Relaxed structures: Pnma Ca2Ge(100) on I4/mmm Ca4Bi2O(001)

1 cell of Ca2Ge(100) on 2 of Ca4Bi2O(001), with [010] along [010]; the film is strained by +5.0% and −2.1% in the plane and −1.1% along its normal. The learned potential PET-MAD placed the film on the substrate, for up to three pairs of terminations. DFT then relaxed up to 6 Å on each side of the interface, with the rest of the substrate held and the rest of the film rigid, and the same atoms of each slab alone.

The strained slab of Pnma Ca2Ge(100) alone (24 Ca and 12 Ge atoms), relaxed in r2SCAN+rVV10:
36
Lattice="4.7218 0 0 0 9.4436 0 0 0 35.84" pbc="T T F"
Ca 2.359 1.812 7.085
Ca 2.359 7.53 7.572
Ge 4.72 0.087 8.238
Ge 2.359 4.724 8.627
Ca 4.72 3.132 9.25
Ca 4.721 6.645 10.136
Ca 2.36 0.591 10.513
Ca 2.36 4.309 11.597
Ge 0 2.534 12.287
Ge 2.36 7.304 12.262
Ca 4.72 9.019 12.964
Ca 4.721 5.324 14.004
Ca 2.363 1.924 14.278
Ca 2.361 7.671 15.318
Ge 2.362 4.662 16.033
Ge 4.721 9.38 16.013
Ca 0.002 2.945 16.731
Ca 0.001 6.641 17.772
Ca 2.359 0.597 18.043
Ca 2.361 4.291 19.084
Ge 0 2.584 19.789
Ge 2.36 7.304 19.796
Ca 4.72 9.019 20.499
Ca 4.721 5.324 21.539
Ca 2.363 1.924 21.812
Ca 2.361 7.671 22.852
Ge 4.721 9.38 23.547
Ge 2.362 4.662 23.568
Ca 0.002 2.924 24.221
Ca 0.002 6.624 25.31
Ca 2.362 0.59 25.653
Ca 2.364 4.089 26.551
Ge 0.004 2.494 27.22
Ge 2.356 7.132 27.604
Ca 4.713 9.125 28.219
Ca 4.718 5.384 28.732
